Relaxed structures from a DFT study of interstitial H in amorphous In-Ga-Zn oxide (In:Ga:Zn = 5:1:6)

They can include metastable forms and reference structures, such as a clean host or a free molecule. Learned potentials proposed many of the starting structures, and made any amorphous part.

A periodic cell (Ga6HIn30O90Zn36, charge -1), relaxed in HSE06:
163
Lattice="12.7547 0 0 0 12.7547 0 0 0 12.7547" pbc="T T T"
O 9.992 4.031 0.026
In 7.622 11.304 0.006
In 1.327 11.635 0.046
O 10.429 0.888 0.064
Zn 12.411 8.389 0.092
In 8.828 2.249 0.237
O 7.509 0.587 0.251
O 2.062 1.139 0.266
Zn 4.676 10.225 0.34
Zn 10.201 6.058 0.365
O 0.954 4.349 0.481
Zn 9.739 9.36 0.616
In 11.818 3.506 0.797
O 6.921 2.999 0.851
O 3.184 11.386 1.141
O 7.235 6.896 1.307
Zn 3.102 4.535 1.548
O 6.185 9.737 1.492
In 6.636 4.872 1.587
O 9.973 7.61 1.626
O 8.96 10.853 1.557
O 3.472 8.431 1.715
O 0.027 12.177 1.671
O 4.723 1.149 1.756
Zn 0.65 5.764 1.806
O 0.376 7.703 1.753
In 5.41 7.827 1.83
In 10.78 0.505 2.042
In 6.779 1.041 2.106
In 1.306 1.308 2.191
O 12.168 2.102 2.221
O 11.609 5.126 2.267
O 9 1.692 2.386
O 4.824 4.781 2.564
O 2.434 2.943 2.758
Zn 7.549 10.295 2.828
O 2.249 5.758 2.901
Ga 2.931 11.124 2.929
O 8.138 4.936 3.011
In 8.467 6.984 3.081
In 11.535 7.752 3.115
In 2.034 7.91 3.227
In 4.444 2.64 3.395
O 1.577 9.977 3.382
O 7.122 12.146 3.465
O 6.479 2.444 3.65
O 11.19 9.69 3.642
In 12.618 11.213 3.554
O 1.891 12.632 3.635
O 6.068 7.046 3.8
In 8.427 3.087 3.892
O 10.778 12.489 3.89
Ga 11.311 4.813 4.083
O 4.255 10.822 4.109
Zn 1.789 4.154 4.179
O 8.142 8.832 4.167
O 10.283 6.475 4.282
Zn 8.699 12.747 4.472
In 4.431 5.9 4.564
O 0.331 7.602 4.59
Zn 5.499 12.253 4.577
O 10.273 3.489 4.691
O 3.408 7.728 4.786
O 4.259 1.103 4.855
O 3.635 4.04 4.98
O 0.174 4.709 4.958
Zn 9.719 9.82 4.956
Ga 2.605 0.403 5.271
O 8.395 1.644 5.555
In 6.62 7.896 5.643
Zn 12.693 9.218 5.637
In 3.534 9.635 5.738
O 12.686 11.241 5.708
Zn 11.051 12.249 5.848
O 9.221 11.469 5.882
O 1.791 1.849 6.022
Zn 0.49 6.305 6.08
Zn 10.069 7.072 6.16
Zn 10.07 2.368 6.311
O 10.828 8.877 6.318
O 5.535 9.443 6.364
O 6.226 12.484 6.363
Zn 3.474 2.796 6.492
O 2.979 11.771 6.476
O 5.147 6.401 6.63
O 8.167 6.863 6.682
O 1.645 9.316 6.665
O 11.257 1.033 6.946
In 6.696 1.728 6.898
O 6.527 3.766 6.903
O 11.517 6.196 7.064
Zn 8.104 4.862 7.173
Zn 7.805 11.678 7.213
Zn 0.332 1.804 7.274
Zn 1.215 11.245 7.337
Zn 4.557 12.416 7.424
O 9.654 3.813 7.528
O 1.756 6.537 7.614
Zn 3.641 7.158 7.705
O 4.634 1.582 7.831
Ga 11.206 4.665 7.924
O 12.728 3.589 8.136
O 3.431 3.912 8.073
Zn 10.935 9.004 8.187
O 0.604 0.122 8.345
In 5.431 4.952 8.287
Zn 1.205 8.361 8.34
Zn 5.835 9.633 8.321
O 7.689 10.187 8.34
Zn 1.77 4.792 8.543
O 7.463 0.663 8.582
O 3.945 8.881 8.629
Zn 11.397 12.62 8.607
Zn 7.952 7.297 8.715
O 7.542 5.375 9.05
O 4.929 11.394 9.033
O 1.355 10.306 9.196
O 10.827 10.799 9.162
Ga 3.994 2.476 9.34
O 9.602 8.115 9.336
O 12.343 8.255 9.413
O 4.267 6.302 9.48
O 10.867 4.977 9.781
Zn 8.797 1.024 9.921
O 10.678 1.155 9.873
O 6.694 8.179 9.896
Zn 1.56 0.244 9.992
In 8.887 10.031 10.026
In 3.267 10.441 9.967
O 2.406 1.985 10.071
Zn 12.329 3.615 10.099
O 5.082 3.817 10.076
In 6.232 12.496 10.192
Zn 4.821 8.002 10.339
O 1.314 4.548 10.42
Zn 10.946 7.065 10.356
In 8.905 4.59 10.477
In 12.426 10.14 10.513
O 8.205 11.934 10.742
O 8.151 2.699 10.938
O 5.07 1.343 10.961
O 2.777 12.055 11.206
O 12.745 12.24 11.226
Ga 11.574 0.876 11.428
In 4.08 5.536 11.412
O 3.951 9.294 11.53
O 8.961 6.332 11.586
O 12.492 2.482 11.654
In 6.082 3.014 11.698
Zn 0.785 5.853 11.712
In 1.914 2.951 11.854
In 7.296 7.507 11.882
O 8.226 9.386 11.966
O 11.077 9.492 11.992
H 6.449 4.894 12.147
O 11.841 6.626 12.065
O 5.601 11.64 12.094
O 2.452 6.587 12.162
O 1.092 9.625 12.207
O 5.296 7.05 12.305
O 3.744 3.83 12.566
In 4.093 0.368 12.673
Zn 2.616 8.395 12.672

A periodic cell (Ga6HIn30O90Zn36, charge -1), relaxed in r2SCAN:
163
Lattice="12.7547 0 0 0 12.7547 0 0 0 12.7547" pbc="T T T"
Zn 2.718 8.35 0.048
In 1.288 11.633 0.103
O 7.257 0.833 0.156
In 8.803 2.378 0.2
Zn 4.857 10.162 0.193
Zn 10.255 6.109 0.382
O 2.03 0.994 0.472
O 0.915 4.333 0.49
Zn 9.767 9.467 0.461
O 6.944 3.433 0.672
In 11.795 3.41 0.78
O 3.32 11.248 1.08
O 9.172 11.177 1.31
In 6.385 5.294 1.392
O 6.932 7.415 1.413
Zn 3.029 4.634 1.496
O 9.973 7.786 1.547
O 6.314 10.22 1.502
O 12.462 11.626 1.472
O 4.718 1.129 1.729
Zn 0.489 5.865 1.693
O 0.364 7.85 1.715
In 10.683 0.141 1.782
O 3.569 8.586 1.855
O 12.099 1.834 1.991
In 6.822 1.117 2.146
O 11.463 5.154 2.135
O 8.915 1.81 2.279
H 4.282 0.547 2.42
In 1.271 1.199 2.55
O 4.746 4.937 2.65
In 5.541 8.576 2.61
O 8.049 5.146 2.727
Zn 7.925 10.545 2.704
O 2.454 2.966 2.782
O 2.09 5.829 2.769
Ga 3.368 10.823 2.866
In 8.428 7.163 3.016
In 11.497 7.969 3.073
In 1.992 7.934 3.238
O 7.222 12.243 3.438
O 6.403 2.611 3.515
In 0.094 11.407 3.548
In 4.406 2.918 3.583
In 8.339 3.307 3.716
O 1.879 10.1 3.673
O 3.797 12.495 3.696
O 11.361 9.872 3.765
O 10.652 12.624 3.802
Zn 1.661 4.288 4.032
Ga 11.195 4.957 3.993
O 8.27 9.084 3.957
O 4.736 10.074 3.986
O 6.212 7.171 4.078
O 10.238 6.633 4.205
Zn 8.786 0.174 4.458
Zn 5.652 11.767 4.5
In 4.482 5.967 4.582
O 0.291 7.655 4.555
O 10.082 3.726 4.686
O 0.048 4.749 4.855
O 3.325 7.652 4.851
O 3.399 4.284 5.017
Zn 9.757 9.966 4.96
Ga 3.01 0.463 5.234
O 4.472 1.702 5.434
O 8.248 1.789 5.428
Zn 12.623 9.308 5.604
O 12.716 11.348 5.702
Zn 11.102 12.379 5.707
O 1.789 1.732 5.806
In 3.419 9.561 5.752
O 9.262 11.598 5.876
Zn 0.459 6.321 6.013
In 6.57 7.806 6.024
Zn 10.058 7.097 6.135
Zn 9.923 2.441 6.225
O 10.772 8.907 6.296
O 6.171 12.255 6.276
Zn 3.235 2.945 6.419
O 3.071 11.697 6.351
In 6.436 1.632 6.668
O 5.151 6.281 6.694
O 5.329 9.249 6.736
O 1.536 9.341 6.689
O 11.224 1.178 6.798
O 8.219 6.816 6.799
O 6.542 3.699 6.943
O 11.504 6.216 7.024
Zn 0.331 1.843 7.102
Zn 7.907 11.737 7.229
Zn 8.134 4.765 7.261
Zn 1.218 11.341 7.273
O 1.73 6.382 7.506
Zn 4.592 12.113 7.46
O 9.713 3.789 7.595
Zn 3.578 6.995 7.602
Ga 11.262 4.68 7.914
O 0.058 3.612 8.101
O 3.464 3.663 8.124
Zn 10.965 9.022 8.149
O 0.572 0.247 8.22
O 4.857 1.125 8.292
O 7.891 10.139 8.277
O 7.537 0.631 8.371
In 5.481 4.795 8.355
Zn 1.357 8.313 8.355
Zn 11.377 12.714 8.441
Zn 1.834 4.718 8.525
Zn 6.082 9.601 8.521
O 3.31 8.576 8.823
Zn 8.067 7.229 8.871
O 7.589 5.34 9.124
O 10.87 10.868 9.064
O 4.929 11.082 9.086
O 1.399 10.685 9.193
O 12.449 8.338 9.332
Ga 3.961 2.273 9.435
O 4.186 6.104 9.396
O 9.685 8.123 9.395
O 10.67 1.208 9.744
Zn 8.78 1.11 9.777
O 10.993 5.049 9.782
Zn 1.513 0.105 9.905
O 6.576 8.124 9.856
In 6.146 12.587 9.944
In 9.036 10.129 10.038
Zn 12.474 3.637 10.072
O 5.062 3.703 10.147
Zn 4.679 7.817 10.094
In 3.213 10.281 10.133
O 2.331 1.872 10.156
Zn 11.126 7.114 10.307
In 12.484 10.244 10.407
O 1.513 4.556 10.461
In 9.031 4.627 10.57
O 8.166 12.04 10.632
O 8.135 2.722 10.86
O 4.965 1.279 10.999
O 2.753 11.977 11.244
O 12.727 12.28 11.213
Ga 11.517 0.899 11.323
In 3.942 5.296 11.32
O 12.488 2.478 11.599
O 4.165 8.995 11.575
In 6.091 2.846 11.709
O 8.877 6.372 11.726
Zn 0.864 5.823 11.752
O 11.086 9.514 11.811
In 7.19 7.579 11.945
O 8.178 9.479 11.931
O 5.593 11.615 11.89
In 1.88 2.766 12
O 11.934 6.681 12.058
O 1.25 9.585 12.094
O 5.782 5.97 12.17
O 2.565 6.503 12.358
In 4.042 0.241 12.614
O 10.273 0.885 12.64
O 10.056 4.075 12.604
In 7.586 11.507 12.63
O 3.715 3.683 12.659
Zn 12.472 8.497 12.749

A periodic cell (Ga6HIn30O90Zn36, charge -1), relaxed in HSE06:
163
Lattice="12.7547 0 0 0 12.7547 0 0 0 12.7547" pbc="T T T"
Zn 2.734 8.343 0.042
O 7.271 0.867 0.143
In 1.29 11.623 0.099
In 8.821 2.4 0.215
Zn 4.854 10.183 0.203
Zn 10.281 6.12 0.372
Zn 9.771 9.476 0.447
O 2.031 0.995 0.455
O 0.908 4.334 0.493
O 6.97 3.497 0.605
In 11.805 3.407 0.783
O 3.31 11.247 1.091
O 9.161 11.189 1.284
In 6.38 5.305 1.402
O 6.938 7.419 1.432
Zn 3.018 4.598 1.519
O 9.995 7.795 1.547
O 6.304 10.195 1.509
O 12.47 11.618 1.467
O 4.74 1.093 1.682
Zn 0.484 5.858 1.708
O 0.359 7.839 1.725
In 10.716 0.131 1.773
O 3.574 8.545 1.856
O 12.117 1.831 1.976
In 6.824 1.118 2.13
O 11.463 5.138 2.133
O 8.888 1.846 2.271
H 4.295 0.549 2.384
In 1.283 1.186 2.525
In 5.528 8.575 2.617
O 4.746 4.941 2.658
Zn 7.915 10.55 2.68
O 2.472 2.938 2.808
O 8.015 5.169 2.76
O 2.088 5.818 2.777
Ga 3.367 10.856 2.879
In 8.443 7.177 2.996
In 11.503 7.988 3.081
In 1.991 7.932 3.229
O 7.208 12.252 3.415
O 6.389 2.63 3.457
In 0.147 11.413 3.538
In 4.411 2.933 3.615
In 8.32 3.318 3.705
O 1.889 10.095 3.658
O 3.803 12.521 3.699
O 11.401 9.889 3.766
O 10.601 12.64 3.774
O 8.311 9.089 3.911
Zn 1.664 4.278 4.044
Ga 11.188 4.958 3.985
O 4.724 10.087 3.986
O 6.178 7.191 4.096
O 10.247 6.641 4.191
Zn 8.756 0.182 4.458
Zn 5.648 11.786 4.495
In 4.454 5.979 4.569
O 0.298 7.66 4.55
O 10.068 3.723 4.652
O 0.039 4.75 4.843
O 3.318 7.661 4.837
Zn 9.772 9.971 4.949
O 3.407 4.287 5.024
Ga 3.026 0.474 5.244
O 4.491 1.712 5.44
O 8.218 1.805 5.422
Zn 12.63 9.322 5.589
In 3.426 9.555 5.743
O 12.726 11.362 5.685
Zn 11.111 12.394 5.651
O 1.812 1.735 5.826
O 9.264 11.604 5.865
Zn 0.44 6.319 6.013
Zn 10.047 7.103 6.125
In 6.524 7.746 6.052
Zn 9.921 2.44 6.194
O 10.776 8.908 6.293
O 3.088 11.699 6.342
O 6.175 12.262 6.276
Zn 3.262 2.948 6.437
In 6.441 1.627 6.7
O 5.12 6.246 6.701
O 5.317 9.216 6.742
O 1.554 9.352 6.682
O 11.218 1.169 6.78
O 8.201 6.82 6.808
O 6.532 3.684 6.992
O 11.485 6.208 7.018
Zn 0.323 1.833 7.094
Zn 7.911 11.731 7.219
Zn 8.124 4.756 7.29
Zn 1.229 11.346 7.264
O 1.718 6.372 7.516
Zn 4.6 12.117 7.465
O 9.713 3.788 7.56
Zn 3.567 6.964 7.65
Ga 11.248 4.676 7.907
O 0.034 3.605 8.096
Zn 10.95 9.04 8.149
O 0.573 0.241 8.219
O 3.464 3.66 8.15
O 4.851 1.131 8.286
Zn 1.36 8.319 8.348
O 7.873 10.16 8.303
O 7.524 0.622 8.387
In 5.475 4.778 8.385
Zn 11.381 12.719 8.439
Zn 1.81 4.699 8.535
Zn 6.071 9.592 8.525
Zn 8.06 7.23 8.886
O 3.307 8.557 8.854
O 7.593 5.337 9.146
O 10.86 10.867 9.079
O 4.92 11.08 9.093
O 1.399 10.683 9.201
O 12.447 8.354 9.32
Ga 3.974 2.267 9.449
O 4.207 6.085 9.432
O 9.678 8.133 9.401
Zn 8.783 1.107 9.782
O 10.672 1.186 9.758
O 10.961 5.045 9.771
Zn 1.509 0.098 9.912
O 6.57 8.121 9.869
In 6.151 12.558 9.944
In 9.028 10.13 10.037
Zn 12.431 3.63 10.073
Zn 4.676 7.807 10.133
In 3.205 10.271 10.133
O 2.358 1.849 10.178
O 5.082 3.685 10.177
Zn 11.14 7.125 10.289
In 12.481 10.244 10.406
O 1.458 4.519 10.455
In 9.026 4.642 10.594
O 8.161 12.037 10.636
O 8.172 2.727 10.86
O 4.987 1.256 10.988
O 12.726 12.273 11.219
Ga 11.517 0.89 11.336
O 2.756 11.957 11.251
In 3.983 5.285 11.357
O 12.482 2.468 11.604
O 4.164 9.022 11.578
In 6.151 2.784 11.686
Zn 0.879 5.813 11.744
O 8.863 6.368 11.749
O 11.104 9.516 11.815
O 8.177 9.486 11.924
O 5.611 11.628 11.908
In 1.865 2.772 11.985
O 11.945 6.682 12.039
In 7.2 7.591 11.965
O 1.251 9.586 12.096
O 5.763 6.035 12.206
O 2.574 6.515 12.296
In 4.029 0.238 12.593
O 10.077 4.074 12.605
In 7.595 11.529 12.621
O 10.279 0.896 12.658
O 3.675 3.688 12.66
Zn 12.487 8.488 12.746
